Relaxed structures from a DFT study of interstitial H near the interface of SiO2 on Si(001) (model 2)

They can include metastable forms and reference structures, such as a clean host or a free molecule. Learned potentials proposed many of the starting structures, and made any amorphous part.

A periodic cell (H7O84Si167, charge +1), relaxed in r2SCAN:
258
Lattice="12.1738 0 0 0 12.1738 0 0.0833 -0.0539 29.9199" pbc="T T T"
H 12.155 8.2 0.066
Si 9.106 6.924 0.193
Si 7.034 10.702 0.518
Si 4.133 5.246 0.644
Si 0.937 0.381 0.813
O 8.787 5.455 0.841
O 7.848 7.779 0.77
Si 10.081 3.303 0.912
H 3.527 1.211 1.092
O 3.872 6.786 1.061
Si 11.189 7.739 1.077
O 2.055 11.41 1.14
Si 4.912 1.735 1.209
Si 0.104 4.137 1.199
Si 10.944 11.54 1.277
H 9.887 1.795 1.405
O 2.982 9.084 1.878
Si 7.318 8.804 1.956
Si 6.128 0.004 2.191
Si 1.119 2.313 2.279
Si 4.718 3.739 2.348
Si 8.716 4.602 2.278
Si 3.543 7.64 2.414
Si 12.065 6.072 2.474
Si 11.007 9.584 2.501
Si 2.514 10.546 2.453
Si 9.951 0.878 2.693
Si 6.7 4.273 3.535
Si 5.579 8.001 3.518
Si 9.023 9.175 3.635
Si 4.343 11.48 3.62
Si 7.851 0.62 3.675
Si 2.942 3.002 3.676
Si 1.804 6.675 3.716
Si 10.276 5.473 3.831
Si 0.646 10.208 3.839
Si 11.658 1.843 3.894
Si 6.118 6.128 4.907
Si 3.667 1.157 4.969
Si 7.298 2.483 4.996
Si 4.929 9.706 5.031
Si 2.384 4.831 5.057
Si 9.631 7.35 5.066
Si 8.483 10.964 5.051
Si 0.044 12.096 5.132
Si 10.952 3.67 5.178
Si 1.225 8.422 5.187
Si 4.282 5.47 6.319
Si 1.891 0.559 6.423
Si 5.472 1.827 6.353
Si 9.099 3.026 6.44
Si 7.848 6.691 6.417
Si 11.5 7.882 6.447
Si 3.101 9.086 6.423
Si 6.688 10.343 6.429
Si 10.332 11.535 6.417
Si 0.613 4.267 6.496
Si 6.087 0.01 7.746
Si 4.874 3.653 7.727
Si 9.732 1.187 7.775
Si 1.242 2.392 7.779
Si 8.491 4.865 7.78
Si 12.136 6.083 7.831
Si 3.675 7.261 7.76
Si 7.273 8.516 7.786
Si 10.934 9.722 7.794
Si 2.475 10.914 7.784
Si 7.912 0.578 9.121
Si 11.579 1.772 9.129
Si 3.06 3.031 9.125
Si 6.679 4.24 9.139
Si 1.828 6.707 9.134
Si 5.458 7.905 9.148
Si 9.104 9.113 9.136
Si 0.616 10.327 9.127
Si 4.285 11.569 9.13
Si 10.313 5.453 9.166
Si 3.661 1.198 10.504
Si 7.283 2.382 10.478
Si 10.939 3.592 10.476
Si 2.436 4.866 10.469
Si 6.094 6.089 10.491
Si 9.722 7.31 10.501
Si 1.221 8.529 10.517
Si 4.864 9.751 10.499
Si 8.52 10.939 10.5
Si 12.189 12.128 10.522
Si 9.113 2.953 11.825
Si 0.596 4.242 11.8
Si 4.268 5.474 11.829
Si 1.854 0.559 11.885
Si 5.479 1.785 11.878
Si 7.907 6.723 11.863
Si 11.541 7.931 11.864
Si 3.039 9.18 11.876
Si 6.69 10.361 11.852
Si 10.357 11.496 11.88
Si 8.498 4.818 13.103
Si 12.118 6.063 13.14
Si 3.683 7.329 13.15
Si 9.707 1.128 13.221
Si 1.245 2.434 13.15
Si 4.899 3.65 13.187
Si 7.347 8.593 13.229
Si 10.975 9.714 13.332
Si 6.029 12.12 13.273
Si 2.426 10.938 13.359
Si 1.797 6.731 14.387
Si 11.595 1.787 14.459
Si 3.078 3.03 14.511
Si 6.737 4.261 14.537
Si 10.268 5.419 14.475
Si 5.513 7.952 14.519
Si 7.866 0.511 14.607
Si 9.132 9.158 14.714
Si 0.594 10.339 14.774
Si 4.263 11.494 14.758
Si 2.539 4.975 15.699
Si 10.968 3.592 15.786
Si 6.347 6.195 15.826
Si 7.397 2.439 15.859
Si 9.398 7.105 15.882
Si 12.146 0.136 16.025
Si 3.664 1.275 15.97
Si 1.153 8.341 15.98
Si 4.857 9.563 16.121
Si 8.484 10.977 16.165
O 7.863 6.646 16.442
Si 0.607 4.475 16.958
Si 4.217 6.024 17.041
Si 11.483 7.28 17.141
Si 5.563 1.982 17.205
Si 9.349 2.594 17.193
Si 10.098 0.266 17.256
Si 3.208 8.218 17.294
Si 1.792 0.897 17.35
Si 6.745 9.949 17.547
O 12.12 5.845 17.608
O 5.306 3.323 18.09
H 2.159 11.936 18.235
O 6.036 0.842 18.253
Si 1.453 2.985 18.515
O 11.332 8.082 18.538
O 9.136 3.362 18.652
Si 4.258 4.391 18.712
O 2.999 8.535 18.896
O 2.879 3.595 19.047
Si 6.023 11.602 19.022
O 9.886 10.157 19.189
Si 7.275 8.38 19.35
O 8.828 7.832 19.424
Si 10.48 11.647 19.414
O 6.243 7.113 19.482
Si 10.233 8.636 19.561
O 4.526 11.375 19.614
O 0.456 2.895 19.791
O 12.053 11.663 19.864
O 4.867 4.93 20.11
Si 8.897 3.207 20.252
O 7.061 11.691 20.268
O 7.883 1.981 20.515
Si 2.937 8.335 20.504
Si 5.373 6.366 20.649
H 7.052 9.191 20.569
O 9.643 0.074 20.668
O 2.322 0.032 20.797
O 1.438 7.917 20.942
Si 8.111 0.468 21.035
O 10.303 2.888 20.98
O 8.239 4.508 20.967
O 4.067 7.269 20.995
O 10.961 8.652 20.994
Si 3.651 11.278 20.965
Si 11.888 2.731 21.207
O 3.244 9.742 21.219
Si 0.748 12.089 21.177
Si 12.194 7.898 21.723
O 0.15 1.287 21.784
O 11.726 6.354 21.79
O 6.316 6.02 21.931
O 4.553 11.736 22.219
O 0.145 3.831 22.294
Si 7.338 4.805 22.294
O 0.668 10.952 22.297
H 7.924 0.346 22.483
O 6.563 3.442 22.735
Si 12.026 5.271 22.934
O 0.116 8.606 23.19
O 8.252 5.224 23.573
Si 12.225 10.185 23.558
O 4.942 1.595 23.747
O 1.17 5.778 23.704
Si 4.584 0.027 23.758
O 10.714 10.734 23.777
O 10.831 5.288 24.007
Si 6.102 2.653 24.071
O 3.125 11.933 24.41
Si 9.435 4.794 24.598
O 5.694 11.417 24.622
O 9.55 3.18 24.736
O 8.198 10.649 24.733
O 7.328 1.844 24.775
O 5.614 6.357 24.949
O 6.313 8.889 24.932
O 0.957 10.481 24.879
O 3.245 5.214 25.04
Si 9.719 11.095 24.996
O 5.504 3.743 25.097
O 9.665 0.537 25.211
Si 1.659 5.406 25.18
Si 6.722 10.403 25.317
Si 8.82 1.907 25.403
Si 4.759 5.101 25.502
Si 2.381 10.984 25.476
O 0.982 3.981 25.606
Si 6.047 7.614 25.866
O 3.326 9.724 25.856
O 9.219 5.479 26.057
O 1.277 6.63 26.18
O 10.28 10.188 26.214
O 2.908 2.427 26.593
O 7.38 7.263 26.713
O 0.447 1.561 26.818
Si 1.377 2.912 26.762
O 4.857 7.918 26.92
O 2.144 11.748 26.882
O 8.703 2.197 26.992
O 6.692 10.542 26.956
O 4.761 5.169 27.123
H 3.635 2.712 27.157
Si 8.293 6.048 27.251
Si 3.735 9.017 27.26
O 12.003 8.51 27.489
Si 1.093 7.455 27.561
Si 11.113 9.884 27.551
Si 0.896 0.229 27.66
O 7.343 4.827 27.762
O 11.992 11.215 27.842
O 2.42 8.33 27.904
O 5.471 2.928 28.085
O 1.126 3.703 28.139
Si 5.809 4.521 28.15
O 5.564 0.301 28.262
O 4.425 10.076 28.293
Si 5.851 10.866 28.327
Si 8.872 1.773 28.516
O 9.162 6.628 28.502
O 9.368 0.235 28.587
O 0.942 6.305 28.718
O 9.991 9.813 28.751
Si 5.892 1.683 29.044
O 1.248 0.732 29.169
O 7.485 1.849 29.337
O 9.857 2.826 29.283
Si 1.356 4.818 29.258
O 5.538 5.132 29.618
Si 9.395 11.107 29.598
O 2.929 4.729 29.69

A periodic cell (H7O84Si167, charge +1), relaxed in r2SCAN:
258
Lattice="12.1738 0 0 0 12.1738 0 0.0833 -0.0539 29.9199" pbc="T T T"
H 12.135 8.192 0.038
H 10.429 11.724 0.082
Si 9.068 6.929 0.185
Si 6.933 10.707 0.58
Si 4.122 5.26 0.663
O 7.875 7.933 0.663
Si 1.06 0.454 0.86
O 8.605 5.555 0.903
O 3.893 6.814 1.047
H 3.531 1.257 1.13
Si 10.076 2.976 1.062
Si 11.179 7.714 1.052
O 2.148 11.443 1.136
Si 4.916 1.785 1.223
Si 0.033 4.081 1.195
Si 11.088 11.678 1.481
O 3.012 9.101 1.886
Si 7.318 8.801 1.96
Si 6.142 0.082 2.231
Si 8.74 4.568 2.206
Si 1.17 2.369 2.321
Si 4.75 3.78 2.374
Si 12.066 6.048 2.45
Si 3.554 7.644 2.412
Si 9.914 1.176 2.518
Si 10.982 9.583 2.45
Si 2.552 10.564 2.459
Si 6.756 4.268 3.532
Si 5.589 7.983 3.522
Si 9.025 9.175 3.632
Si 4.368 11.495 3.642
Si 7.93 0.65 3.662
Si 2.987 3.024 3.702
Si 1.804 6.67 3.692
Si 10.277 5.444 3.8
Si 0.641 10.23 3.803
Si 11.674 1.822 3.889
Si 6.146 6.114 4.906
Si 3.69 1.17 4.99
Si 7.316 2.48 5.001
Si 9.646 7.33 5.042
Si 4.957 9.707 5.029
Si 8.501 10.982 5.033
Si 2.401 4.85 5.065
Si 0.059 12.104 5.132
Si 10.98 3.663 5.164
Si 1.224 8.43 5.152
Si 4.303 5.48 6.318
Si 1.905 0.559 6.424
Si 5.498 1.829 6.364
Si 9.123 3.031 6.432
Si 7.867 6.697 6.413
Si 11.509 7.883 6.427
Si 3.105 9.093 6.399
Si 6.716 10.352 6.422
Si 10.347 11.536 6.41
Si 0.627 4.272 6.493
Si 6.106 0.009 7.749
Si 4.89 3.659 7.727
Si 3.685 7.273 7.748
Si 9.748 1.19 7.768
Si 1.256 2.396 7.776
Si 8.51 4.869 7.774
Si 12.15 6.089 7.822
Si 7.292 8.523 7.78
Si 10.946 9.72 7.783
Si 2.492 10.915 7.779
Si 7.931 0.581 9.12
Si 11.592 1.774 9.125
Si 3.074 3.034 9.122
Si 6.696 4.247 9.134
Si 1.84 6.713 9.126
Si 5.47 7.916 9.138
Si 9.119 9.116 9.133
Si 0.629 10.327 9.118
Si 4.3 11.567 9.127
Si 10.328 5.46 9.161
Si 3.674 1.2 10.498
Si 7.296 2.387 10.473
Si 10.951 3.596 10.47
Si 2.447 4.871 10.462
Si 6.104 6.097 10.483
Si 9.734 7.313 10.499
Si 1.232 8.532 10.513
Si 4.878 9.754 10.499
Si 8.535 10.942 10.498
Si 12.202 12.128 10.515
Si 9.124 2.958 11.821
Si 0.608 4.246 11.795
Si 4.278 5.479 11.822
Si 6.704 10.364 11.85
Si 1.865 0.561 11.88
Si 5.491 1.788 11.873
Si 7.916 6.728 11.858
Si 11.552 7.935 11.861
Si 3.05 9.183 11.873
Si 10.37 11.5 11.878
Si 1.254 2.437 13.145
Si 8.505 4.822 13.098
Si 12.128 6.066 13.136
Si 3.692 7.332 13.147
Si 9.717 1.132 13.217
Si 4.907 3.654 13.181
Si 7.357 8.597 13.227
Si 10.984 9.717 13.331
Si 6.04 12.123 13.269
Si 2.435 10.941 13.355
Si 1.805 6.734 14.385
Si 11.604 1.791 14.456
Si 3.086 3.033 14.506
Si 6.744 4.264 14.533
Si 10.275 5.424 14.47
Si 5.522 7.955 14.516
Si 7.875 0.514 14.604
Si 9.14 9.161 14.714
Si 0.603 10.342 14.772
Si 4.272 11.498 14.754
Si 2.545 4.977 15.696
Si 10.973 3.597 15.782
Si 6.354 6.198 15.823
Si 7.401 2.44 15.856
Si 9.405 7.107 15.879
Si 12.152 0.139 16.023
Si 3.67 1.278 15.967
Si 1.159 8.344 15.978
Si 4.862 9.566 16.118
Si 8.489 10.981 16.166
O 7.87 6.648 16.44
Si 0.612 4.478 16.955
Si 4.223 6.028 17.037
Si 11.488 7.283 17.139
Si 5.568 1.983 17.204
Si 9.352 2.6 17.189
Si 10.104 0.272 17.255
Si 1.798 0.9 17.348
Si 3.212 8.222 17.292
O 12.128 5.849 17.607
Si 6.746 9.955 17.55
O 5.312 3.327 18.085
H 2.165 11.942 18.237
O 6.034 0.845 18.258
Si 1.455 2.987 18.511
O 11.334 8.082 18.538
O 9.132 3.372 18.646
Si 4.261 4.392 18.704
O 3.005 8.542 18.895
O 2.883 3.595 19.041
Si 6.023 11.606 19.029
O 9.888 10.161 19.183
O 8.829 7.836 19.424
Si 7.275 8.383 19.351
Si 10.484 11.649 19.412
O 6.245 7.114 19.489
Si 10.233 8.64 19.556
O 4.531 11.385 19.636
O 0.461 2.901 19.791
O 12.055 11.661 19.868
O 4.865 4.929 20.105
Si 8.894 3.211 20.245
O 7.064 11.691 20.275
O 7.883 1.981 20.507
Si 2.937 8.339 20.501
Si 5.368 6.364 20.648
H 7.053 9.192 20.572
O 9.647 0.074 20.669
O 2.321 0.033 20.81
O 1.436 7.925 20.936
Si 8.116 0.472 21.034
O 10.301 2.893 20.97
O 8.231 4.505 20.969
O 4.062 7.268 20.993
O 10.959 8.659 20.992
Si 3.65 11.28 20.982
Si 11.885 2.736 21.202
O 3.244 9.742 21.225
Si 0.746 12.093 21.181
Si 12.192 7.902 21.716
O 0.145 1.292 21.782
O 11.727 6.359 21.779
O 6.3 6.008 21.935
O 4.538 11.732 22.249
O 0.132 3.835 22.294
Si 7.326 4.796 22.294
O 0.66 10.963 22.31
H 7.932 0.358 22.484
O 6.567 3.425 22.743
Si 12.012 5.277 22.929
O 0.111 8.607 23.186
O 8.232 5.231 23.575
Si 12.214 10.184 23.56
O 1.149 5.777 23.712
Si 4.572 0.026 23.786
O 4.939 1.593 23.775
O 10.698 10.726 23.782
O 10.811 5.307 23.995
Si 6.101 2.653 24.088
O 3.118 11.927 24.448
Si 9.422 4.794 24.586
O 9.549 3.178 24.695
O 5.687 11.421 24.654
O 7.322 1.854 24.816
O 8.192 10.65 24.78
O 5.574 6.373 24.945
O 0.939 10.475 24.888
O 3.221 5.186 25.025
O 6.302 8.895 24.953
Si 9.717 11.103 25.006
O 5.5 3.757 25.097
O 9.665 0.544 25.211
Si 1.637 5.386 25.182
Si 6.71 10.405 25.347
Si 8.831 1.923 25.405
Si 4.734 5.105 25.494
Si 2.361 10.969 25.497
O 0.956 3.961 25.608
Si 6.033 7.61 25.874
O 3.3 9.704 25.878
O 9.204 5.452 26.056
O 1.266 6.608 26.19
O 10.299 10.205 26.226
O 2.892 2.382 26.539
O 7.373 7.244 26.703
O 0.43 1.543 26.843
Si 1.373 2.888 26.755
O 4.86 7.922 26.945
O 2.106 11.712 26.912
O 8.775 2.249 26.992
O 6.666 10.539 26.991
H 3.629 2.664 27.091
O 4.722 5.179 27.114
Si 8.271 6.019 27.247
Si 3.715 8.995 27.279
O 12.009 8.503 27.495
Si 1.085 7.42 27.577
Si 11.125 9.871 27.554
Si 0.88 0.222 27.697
O 7.302 4.808 27.743
O 2.413 8.289 27.926
O 11.958 11.217 27.917
O 5.407 2.926 28.064
O 1.187 3.683 28.136
Si 5.765 4.517 28.137
O 5.501 0.303 28.278
O 4.387 10.067 28.316
Si 5.797 10.875 28.34
O 9.103 0.097 28.389
Si 8.834 1.712 28.491
O 9.143 6.589 28.499
O 0.908 6.271 28.726
O 9.954 9.752 28.733
Si 5.843 1.699 29.037
O 1.26 0.742 29.191
O 7.44 1.868 29.282
Si 1.326 4.783 29.284
O 9.914 2.508 29.388
Si 9.151 11.002 29.399
O 5.503 5.123 29.605
O 2.889 4.738 29.76

A periodic cell (H7O84Si167, charge +1), relaxed in r2SCAN:
258
Lattice="12.1738 0 0 0 12.1738 0 0.0833 -0.0539 29.9199" pbc="T T T"
H 12.139 8.195 0.058
Si 9.078 6.956 0.191
Si 7.005 10.695 0.482
Si 4.112 5.24 0.647
O 7.864 7.94 0.658
Si 0.934 0.4 0.806
H 3.353 1.397 0.897
O 8.611 5.582 0.914
O 3.879 6.79 1.05
Si 4.767 1.807 1.076
Si 10.068 3.035 1.078
Si 11.173 7.751 1.079
O 2.049 11.422 1.15
Si 0.036 4.103 1.206
Si 10.913 11.618 1.248
Si 7.301 8.827 1.936
O 2.982 9.09 1.881
Si 5.814 12.118 1.987
Si 8.74 4.603 2.221
Si 1.137 2.334 2.284
Si 4.73 3.74 2.355
Si 3.537 7.636 2.405
Si 9.995 1.166 2.459
Si 12.058 6.067 2.458
Si 10.987 9.639 2.462
Si 2.475 10.538 2.457
H 7.002 0.71 2.721
Si 6.742 4.267 3.512
Si 5.581 7.981 3.502
Si 9.025 9.173 3.607
Si 2.953 3.002 3.675
Si 1.796 6.668 3.7
Si 4.287 11.47 3.665
Si 10.275 5.463 3.816
Si 0.615 10.206 3.836
Si 8.188 0.753 3.857
Si 11.685 1.823 3.897
Si 6.124 6.111 4.895
Si 3.671 1.178 4.99
Si 9.636 7.345 5.05
Si 4.945 9.685 5.026
Si 7.31 2.544 5.054
Si 2.393 4.835 5.052
Si 8.498 10.936 5.058
Si 0.058 12.1 5.136
Si 10.977 3.666 5.163
Si 1.223 8.417 5.172
Si 4.29 5.471 6.313
Si 1.897 0.557 6.438
Si 5.483 1.823 6.372
Si 7.853 6.695 6.405
Si 11.501 7.881 6.439
Si 3.1 9.085 6.413
Si 6.688 10.351 6.431
Si 10.352 11.54 6.426
Si 9.14 3.056 6.469
Si 0.623 4.27 6.493
Si 4.88 3.659 7.731
Si 6.096 0.009 7.76
Si 9.741 1.191 7.783
Si 1.249 2.397 7.782
Si 8.503 4.889 7.794
Si 12.143 6.086 7.828
Si 3.681 7.263 7.754
Si 7.278 8.517 7.781
Si 10.943 9.717 7.796
Si 2.488 10.911 7.787
Si 7.922 0.58 9.13
Si 11.589 1.774 9.136
Si 3.066 3.033 9.129
Si 6.687 4.246 9.141
Si 1.834 6.71 9.131
Si 5.462 7.909 9.145
Si 9.108 9.113 9.136
Si 0.625 10.328 9.128
Si 4.291 11.566 9.139
Si 10.327 5.464 9.176
Si 3.667 1.2 10.507
Si 7.289 2.386 10.481
Si 10.944 3.595 10.479
Si 2.441 4.87 10.469
Si 6.098 6.094 10.491
Si 9.729 7.317 10.508
Si 1.228 8.529 10.519
Si 4.872 9.75 10.505
Si 8.528 10.938 10.504
Si 12.198 12.128 10.525
Si 9.118 2.955 11.828
Si 0.603 4.245 11.802
Si 4.272 5.478 11.83
Si 1.86 0.56 11.889
Si 5.485 1.786 11.88
Si 7.911 6.726 11.865
Si 11.548 7.936 11.869
Si 3.045 9.181 11.879
Si 6.698 10.361 11.856
Si 10.365 11.497 11.883
Si 8.501 4.82 13.105
Si 12.123 6.065 13.142
Si 9.711 1.129 13.222
Si 1.249 2.436 13.152
Si 4.903 3.653 13.188
Si 3.688 7.33 13.153
Si 7.352 8.594 13.235
Si 10.981 9.716 13.337
Si 6.034 12.121 13.275
Si 2.431 10.938 13.363
Si 1.801 6.732 14.39
Si 11.598 1.788 14.461
Si 3.082 3.031 14.512
Si 6.74 4.262 14.538
Si 10.272 5.421 14.476
Si 5.517 7.953 14.523
Si 7.87 0.511 14.61
Si 9.136 9.159 14.718
Si 0.599 10.34 14.779
Si 4.269 11.494 14.761
Si 2.543 4.975 15.701
Si 10.97 3.593 15.786
Si 6.351 6.195 15.829
Si 7.398 2.439 15.86
Si 9.402 7.105 15.885
Si 12.147 0.137 16.028
Si 3.667 1.275 15.971
Si 1.157 8.341 15.983
Si 4.859 9.562 16.127
Si 8.486 10.977 16.169
O 7.867 6.645 16.444
Si 0.611 4.474 16.958
Si 4.221 6.023 17.044
Si 11.486 7.279 17.143
Si 5.565 1.981 17.207
Si 9.35 2.598 17.194
Si 10.098 0.269 17.258
Si 1.795 0.896 17.35
Si 3.209 8.215 17.3
O 12.125 5.844 17.61
Si 6.748 9.946 17.553
O 5.307 3.321 18.094
H 2.161 11.933 18.233
O 6.037 0.838 18.252
Si 1.454 2.982 18.514
O 11.334 8.08 18.541
O 9.136 3.369 18.651
Si 4.259 4.388 18.714
O 2.995 8.525 18.902
O 2.879 3.592 19.048
Si 6.02 11.599 19.024
O 9.883 10.155 19.182
O 8.83 7.828 19.426
Si 7.277 8.376 19.357
Si 10.474 11.645 19.415
O 6.245 7.11 19.494
Si 10.233 8.636 19.56
O 4.521 11.371 19.609
O 0.453 2.888 19.785
O 12.046 11.662 19.863
O 4.865 4.926 20.113
Si 8.896 3.206 20.25
O 7.051 11.691 20.276
O 7.88 1.979 20.503
Si 2.935 8.329 20.512
H 7.058 9.19 20.575
O 9.635 0.066 20.67
Si 5.371 6.359 20.658
O 2.316 0.026 20.789
Si 8.106 0.47 21.036
O 10.301 2.88 20.975
O 8.239 4.503 20.972
O 4.065 7.264 21.003
O 1.436 7.915 20.954
O 10.96 8.659 20.993
Si 3.646 11.275 20.961
Si 11.886 2.728 21.203
O 3.245 9.739 21.22
Si 0.744 12.086 21.174
Si 12.187 7.9 21.728
O 0.149 1.285 21.783
O 11.713 6.358 21.791
O 6.31 6.004 21.94
O 4.545 11.743 22.211
O 0.143 3.833 22.282
Si 7.341 4.796 22.303
O 0.664 10.947 22.293
H 7.92 0.361 22.485
O 6.585 3.424 22.751
Si 12.02 5.269 22.93
O 0.099 8.609 23.195
O 8.254 5.228 23.578
Si 12.217 10.19 23.558
O 1.162 5.777 23.699
Si 4.583 0.023 23.753
O 4.95 1.588 23.751
O 10.714 10.757 23.782
O 10.83 5.276 24.007
Si 6.106 2.646 24.089
O 3.128 11.923 24.412
Si 9.434 4.789 24.603
O 5.697 11.406 24.604
O 9.54 3.176 24.742
O 8.203 10.646 24.727
O 7.319 1.848 24.827
O 5.626 6.351 24.941
O 6.318 8.88 24.904
O 0.953 10.481 24.875
O 3.241 5.226 25.018
Si 9.72 11.099 25.009
O 5.483 3.743 25.091
O 9.654 0.537 25.247
Si 1.653 5.398 25.173
Si 6.724 10.392 25.297
Si 8.819 1.915 25.442
Si 4.751 5.108 25.489
Si 2.379 10.973 25.473
O 0.991 3.966 25.595
O 3.314 9.703 25.844
Si 6.06 7.612 25.851
O 9.223 5.479 26.06
O 1.264 6.61 26.182
O 10.282 10.174 26.213
O 2.904 2.39 26.591
O 7.397 7.277 26.699
O 0.449 1.547 26.809
Si 1.379 2.898 26.756
O 4.868 7.914 26.904
O 6.679 10.519 26.936
O 2.143 11.729 26.882
O 8.733 2.232 27.028
H 3.65 2.746 27.084
O 4.736 5.176 27.11
Si 8.296 6.055 27.249
Si 3.728 8.993 27.245
O 12.01 8.501 27.487
Si 11.117 9.87 27.55
Si 1.087 7.431 27.566
Si 0.897 0.219 27.656
O 7.325 4.85 27.751
O 11.986 11.21 27.843
O 2.425 8.293 27.899
O 5.494 2.925 27.997
O 1.137 3.694 28.13
Si 5.795 4.522 28.123
O 5.533 0.286 28.218
O 4.409 10.059 28.279
Si 5.829 10.853 28.292
O 9.276 0.156 28.494
Si 8.859 1.723 28.536
O 9.166 6.617 28.505
O 0.922 6.286 28.725
O 9.994 9.784 28.752
Si 5.867 1.682 28.97
O 1.264 0.726 29.159
O 7.446 1.802 29.324
Si 1.313 4.792 29.276
O 9.867 2.645 29.402
O 5.5 5.091 29.602
Si 9.394 11.094 29.565
O 2.884 4.719 29.737
